Relaxed surfaces of Tl2Sb2P2O9 (P21/c)

Miller indices refer to the conventional cell with roughly a = 9.2 Å, b = 6.9 Å, c = 17.1 Å, beta = 96.4°. A slab's termination, or an adsorbate's site, needn't be the most stable one. Unless it was free, the lattice is the bulk crystal's, which may come from another functional.

A (010) slab (72 O, 16 P, 16 Sb and 16 Tl atoms), relaxed in r2SCAN:
120
Lattice="9.2338 0 0 -1.9202 16.9715 0 0 0 30.7613" pbc="T T F"
Sb 5.986 11.919 7.383
O 2.082 11.034 7.636
Tl 0.669 8.88 7.785
O 4.597 10.588 7.848
O 7.476 10.933 8.237
P 3.171 10.632 8.573
O 5.619 13.081 8.871
Tl 5.266 7.811 9.117
O 2.975 9.243 9.172
O 3.314 11.686 9.748
P 7.686 10.612 9.803
O -0.275 9.811 9.892
Sb 1.936 4.816 9.981
O -0.307 4.73 10.113
O 1.063 6.681 10.276
O 6.4 9.952 10.292
O 7.704 7.014 10.412
O 7.806 11.962 10.56
Sb 4.927 12.517 10.614
O 3.731 5.664 10.701
P -0.373 6.13 10.736
Sb 0.213 13.317 10.697
O 4.031 14.32 10.719
Tl 7.806 0.018 11.434
O 1.666 14.894 11.428
Tl 1.877 9.211 11.563
O 1.825 4.002 11.749
O 4.493 7.839 11.668
O -1.134 14.389 11.708
P 3.118 14.829 11.888
P 3.907 6.48 12.024
O 0.862 12.279 12.231
O -0.275 6.037 12.316
Tl 2.8 0.646 12.382
Tl 6.853 8.478 12.393
O 3.622 16.159 12.39
O 2.588 6.581 12.782
O 4.958 5.751 12.946
O 3.235 13.713 13.01
Sb 5.819 3.977 13.25
P -1.32 14.764 13.239
O 8.724 3.497 13.268
Sb 1.057 4.891 13.304
O 6.584 15.476 13.331
O 7.451 1.398 13.548
O -0.09 15.541 13.699
O 0.767 1.414 13.93
Sb 1.549 12.973 13.907
P 8.683 2.146 14.041
O -1.341 13.447 14.084
O 4.165 3.275 14.242
O 2.404 11.17 14.211
Sb 6.221 12.152 14.274
O 3.712 0.848 14.861
O 6.573 4.655 14.906
Tl 0.551 8.419 14.941
O 4.741 10.539 14.928
Tl 4.496 16.323 14.897
O 7.541 10.962 15.175
P 4.257 2.165 15.362
P 3.297 10.65 15.399
O 8.501 2.476 15.587
O 5.701 2.053 15.834
Tl -0.409 16.904 15.82
Tl 5.456 7.837 15.864
O 2.752 9.334 15.901
O 5.613 13.141 15.855
Sb 7.181 3.667 16.488
O 3.205 11.76 16.519
O 3.365 2.684 16.551
O -0.381 4.961 16.678
P 7.723 10.632 16.72
O -0.193 9.9 16.831
Sb 2.509 4.487 16.855
O 0.87 7.055 17.062
O 6.491 9.884 17.214
O 7.544 6.99 17.43
P -0.36 6.278 17.522
O 7.763 11.983 17.493
Sb 4.859 12.463 17.511
Sb 0.097 13.377 17.457
O 4.195 5.227 17.751
O 3.998 14.237 17.815
O 1.628 15.067 17.979
O 4.582 7.674 18.371
Tl 1.84 9.132 18.379
O -1.235 14.523 18.446
Tl 5.893 16.964 18.369
O 1.823 3.793 18.531
P 2.947 14.965 18.738
P 4.079 6.343 18.874
O 0.865 12.488 19.012
O -0.174 5.903 19.053
O 3.533 16.325 19.093
Tl 2.837 0.725 19.198
O 2.626 6.408 19.333
Tl 6.846 8.503 19.327
O 4.991 5.834 20.042
P -1.333 14.615 20.025
Sb 5.887 4.031 20.147
Sb 1.173 4.831 20.064
O 2.771 14.149 20.061
O 8.766 3.476 20.201
O 6.744 15.5 20.35
O 7.36 1.467 20.469
O 0.103 15.167 20.485
O -1.267 13.215 20.648
Sb 0.976 13.302 20.78
O 0.685 1.325 20.869
P 8.646 2.127 20.959
O 4.274 3.2 21.013
O 3.935 0.757 21.589
Tl 4.306 16.297 21.644
O 6.579 4.595 21.89
P 4.131 2.147 22.188
O 8.437 2.447 22.524
O 5.557 2.102 22.914
Tl 1.629 0.394 22.976
O 3.042 2.549 23.126
Sb 6.946 3.433 23.378

A (011) slab (72 O, 16 P, 16 Sb and 16 Tl atoms), relaxed in r2SCAN with the first 60 atoms held:
120
Lattice="9.2338 0 0 -1.9202 18.3357 0 0 0 29.0113" pbc="T T F"
O -0.234 10.585 11.6
O 7.396 1.354 11.777
P 7.692 11.324 11.756
O 5.581 14.009 11.759
O 6.436 10.472 11.898
O 3.18 12.451 11.903
O 0.726 1.226 12.068
O -0.239 6.107 12.13
P 4.036 6.491 12.144
O 8.681 3.406 12.233
O 4.571 7.903 12.172
Tl 4.455 17.239 12.212
P 8.652 1.862 12.475
Sb 5.802 3.8 12.565
Sb 1.069 4.691 12.635
O 2.592 6.407 12.62
Tl 1.898 9.307 12.717
O 3.703 0.287 12.806
O 4.943 5.566 13.036
O 7.721 12.256 13.01
Sb 4.842 12.77 13.049
O 4.14 2.769 13.16
Tl 6.81 8.391 13.307
Tl -0.457 17.479 13.275
Sb 0.109 13.454 13.624
P 4.237 1.314 13.776
O 8.513 1.599 14.035
O 3.983 14.36 13.951
O 5.682 1.041 14.175
O 6.541 3.78 14.354
O 0.772 11.929 14.657
O 1.632 14.668 14.836
O -1.199 14.11 14.976
O 3.331 1.349 15.06
P 3.076 14.395 15.235
Sb 7.205 2.255 15.388
Tl 0.504 7.318 15.704
Tl 5.85 16.565 15.736
O 3.174 12.939 15.851
Sb 2.471 2.939 15.962
O 8.826 3.453 16.001
O 2.371 10.143 15.976
O 3.611 15.421 16.205
Tl 5.415 6.401 16.294
O 4.722 9.302 16.391
Sb 6.245 11.018 16.377
Sb 1.511 11.909 16.446
P -1.338 13.847 16.536
O 2.743 7.806 16.84
O 7.866 12.303 16.778
Tl 0.938 16.806 16.8
P 3.277 9.218 16.867
O 7.553 9.602 16.882
O 6.587 14.483 16.943
O 4.134 3.257 17.109
O 0.878 5.237 17.113
O -0.082 14.355 17.235
O 1.732 1.7 17.253
P -0.378 4.385 17.256
O 7.547 5.124 17.411
Sb 0.402 16.167 7.349
O 4.301 16.994 7.884
O 0.789 14.539 8.306
O 1.772 17.249 8.267
O -1.089 16.727 8.525
P 3.223 16.973 8.903
Tl 7.64 0.697 9.121
Tl 0.446 9.99 9.292
O -0.168 5.789 9.584
Sb 2.145 5.785 9.613
O 2.346 12.688 9.564
O 3.116 15.527 9.571
Tl 5.391 9.067 9.937
Sb 6.219 13.647 9.942
O 4.719 11.874 9.989
O 3.368 18.012 10.012
Sb 1.515 14.465 10.121
P -1.275 16.452 10.095
O -1.373 14.907 10.307
Tl 2.899 1.046 10.401
O 1.255 7.452 10.543
O 2.756 10.377 10.474
P 3.273 11.804 10.459
O 7.54 12.216 10.453
O 6.694 17.141 10.513
O 4.015 6 10.652
P -0.226 6.822 10.705
O 7.944 7.872 10.722
O 0.026 16.882 10.774
O 1.802 4.344 10.864
O 5.512 11.364 18.147
O 5.367 17.163 18.238
O -0.631 7.837 18.289
P 7.54 8.887 18.307
O 3.298 9.708 18.359
O 4.558 5.332 18.538
O 6.059 8.257 18.468
O -1.3 16.904 18.498
O -0.226 3.493 18.558
P 4.041 3.905 18.553
Tl 4.415 14.663 18.61
O 8.687 0.802 18.704
Sb 5.799 1.243 18.89
P 6.668 17.593 18.917
O 2.595 3.835 19.022
O 2.026 16.033 19
Sb 1.095 2.062 19.07
Tl 1.923 6.642 19.075
O 4.198 0.182 19.44
O 4.968 3.021 19.447
Sb 5.168 9.924 19.398
O 7.482 9.92 19.427
Tl 6.867 5.718 19.719
Tl -0.327 15.012 19.89
P 2.17 17.072 20.108
O 6.483 17.318 20.486
O 6.525 1.17 20.706
O 3.621 16.795 20.744
O 1.092 17.05 21.127
Sb 4.991 17.878 21.662

A (001) slab (36 O, 8 P, 8 Sb and 8 Tl atoms), relaxed in r2SCAN:
60
Lattice="6.9402 0 0 0 9.2338 0 0 0 31.4571" pbc="T T F"
Tl 2.316 1.188 7.626
O 1.293 3.434 8.167
O 0.073 0.294 8.342
Tl 5.727 2.606 8.579
O 2.364 5.541 9.229
O 6.868 7.069 9.206
P 1.749 4.178 9.408
P 0.31 8.52 9.46
O 1.887 8.583 9.716
O 2.815 3.233 10.106
O 0.493 4.253 10.38
Sb 2.931 7.21 10.774
O 6.51 8.933 10.753
O 4.916 1.884 11.16
Sb 6.604 5.943 11.188
O 1.394 6.591 11.8
Sb 3.247 2.55 11.946
Sb 6.431 1.195 12.236
O 3.141 8.817 12.151
O 4.168 4.258 12.548
O 6.549 4.869 13.092
O 5.442 9.039 13.242
P 3.891 8.814 13.521
P 5.328 4.107 13.637
O 5.621 2.595 13.745
O 3.799 7.469 14.201
O 3.374 0.776 14.309
O 4.84 4.632 14.969
Tl 2.242 5.441 15.011
Tl 1.276 0.461 15.68
Tl 5.664 6.853 15.777
Tl 4.698 1.873 16.446
O 2.1 2.681 16.488
O 3.566 6.538 17.148
O 3.142 9.078 17.256
O 1.32 4.719 17.712
P 1.613 3.207 17.82
P 3.05 7.734 17.936
O 1.498 7.508 18.216
O 0.391 2.445 18.366
O 2.773 3.055 18.909
Sb 0.509 6.119 19.221
O 3.799 7.731 19.306
Sb 3.693 4.764 19.511
O 5.546 0.723 19.657
Sb 0.336 1.371 20.269
O 2.024 5.43 20.297
Sb 4.009 0.103 20.683
O 0.43 7.615 20.704
O 6.448 3.061 21.077
O 4.125 4.081 21.351
O 5.053 7.965 21.741
P 5.191 3.136 22.049
P 6.63 8.027 21.997
O 4.576 1.772 22.229
O 0.072 0.245 22.251
Tl 1.213 4.708 22.878
O 6.867 7.02 23.115
O 5.648 3.879 23.291
Tl 4.624 6.125 23.832

A (012) slab (72 O, 16 P, 16 Sb and 16 Tl atoms), relaxed in r2SCAN with the first 38 atoms held:
120
Lattice="9.2338 0 0 -1.9202 21.9248 0 0 0 25.2399" pbc="T T F"
O -0.234 18.818 10.642
O 0.553 1.413 10.724
P 0.582 2.96 10.945
O 6.436 18.623 10.894
Tl 7.77 5.793 10.977
P -1.542 19.479 11.007
O 5.531 4.562 11.09
O 3.331 8.974 11.244
O 6.541 11.505 11.281
Tl 1.898 17.269 11.336
O 8.507 3.448 11.52
O 3.18 20.514 11.478
Tl 6.81 16.22 11.631
O 7.501 0.121 11.797
O 1.838 3.241 11.762
Sb 7.205 9.744 11.822
Tl 2.858 5.712 12.064
O -1.513 20.002 12.48
Sb 2.471 10.229 12.572
Sb 4.842 20.483 12.668
O -0.408 10.71 12.76
Tl 6.375 3.076 13.176
O 1.732 8.667 13.443
Sb 0.109 20.968 13.417
O 7.396 5.547 13.478
Tl 0.503 14.492 13.608
O 0.726 5.339 13.719
O 4.134 10.198 13.762
Tl 5.415 13.443 13.904
O 0.772 19.207 13.959
O 3.983 21.738 13.996
O 3.703 4.225 14.15
P -0.378 11.233 14.233
Tl 1.464 2.994 14.263
P 8.652 5.828 14.295
O 0.878 12.089 14.346
O -0.553 7.375 14.516
O 7.547 11.894 14.598
O -0.236 14.722 7.421
Sb 2.04 14.774 7.451
Tl 6.171 7.55 8.045
O 0.152 9.473 8.021
Sb 2.274 3.571 8.26
Tl 0.394 18.878 8.261
O 1.824 13.079 8.365
O 6.962 10.195 8.483
O 5.941 4.576 8.577
O 3.776 14.956 8.599
O 2.722 1.743 8.676
Tl 5.278 17.723 8.685
Tl 1.397 7.612 8.846
O 3.776 8.486 8.815
P -0.326 15.435 8.769
O 1.133 16.122 8.793
P -0.802 10.213 8.919
O -1.425 16.416 9.028
O -0.456 11.703 9.148
O 2.433 21.567 9.331
O 2.705 19.061 9.437
O 0.758 3.689 9.526
O 3.586 4.336 9.538
Sb 5.861 12.047 9.512
O 4.744 20.542 9.497
P 5.165 4.021 9.716
O 5.211 2.427 9.769
O 4.277 10.785 9.804
P 3.286 20.375 9.903
Sb 8.165 0.3 9.956
P 4.289 9.237 10.025
O -0.314 14.383 9.954
O -1.681 20.719 10.027
Sb 1.011 12.86 10.108
P 3.886 14.786 10.159
Sb 3.669 1.246 10.315
O -0.71 9.475 10.341
O 5.681 8.732 10.414
O 4.818 13.596 10.516
O 4.483 16.094 10.689
O 2.495 14.515 10.752
O 4.819 16.197 14.488
O 2.831 14.618 14.551
O 2.495 17.117 14.724
O 3.552 0.055 14.826
Sb 5.565 7.542 14.925
O -1.21 21.237 14.899
P 3.428 15.926 15.081
Sb 6.302 17.852 15.132
O -0.239 9.993 15.213
P 3.024 21.475 15.214
Sb 1.069 8.487 15.284
P 4.027 10.337 15.337
O 7.627 16.329 15.286
O 3.036 19.928 15.436
P 4.069 4.766 15.524
O 4.023 6.361 15.471
O 5.648 4.451 15.702
O 8.476 5.098 15.713
O 2.57 10.17 15.742
Sb 1.452 18.665 15.728
O 4.608 11.651 15.803
O 4.881 9.146 15.909
O -1.465 19.009 16.092
O -0.496 14.297 16.212
P -1.118 20.5 16.321
O 5.457 0.301 16.425
Tl 7.836 1.175 16.394
O 6.181 14.59 16.447
P 7.64 15.277 16.471
O 6.512 7.044 16.564
Tl 2.036 12.989 16.554
O 3.538 15.757 16.641
O 3.292 4.212 16.663
O 0.351 20.518 16.756
O 5.49 17.633 16.875
Sb 6.96 5.216 16.98
Tl 6.919 11.834 16.979
Tl 3.062 1.237 17.195
O 7.161 21.239 17.219
Sb 5.274 15.938 17.789
O 7.549 15.99 17.818
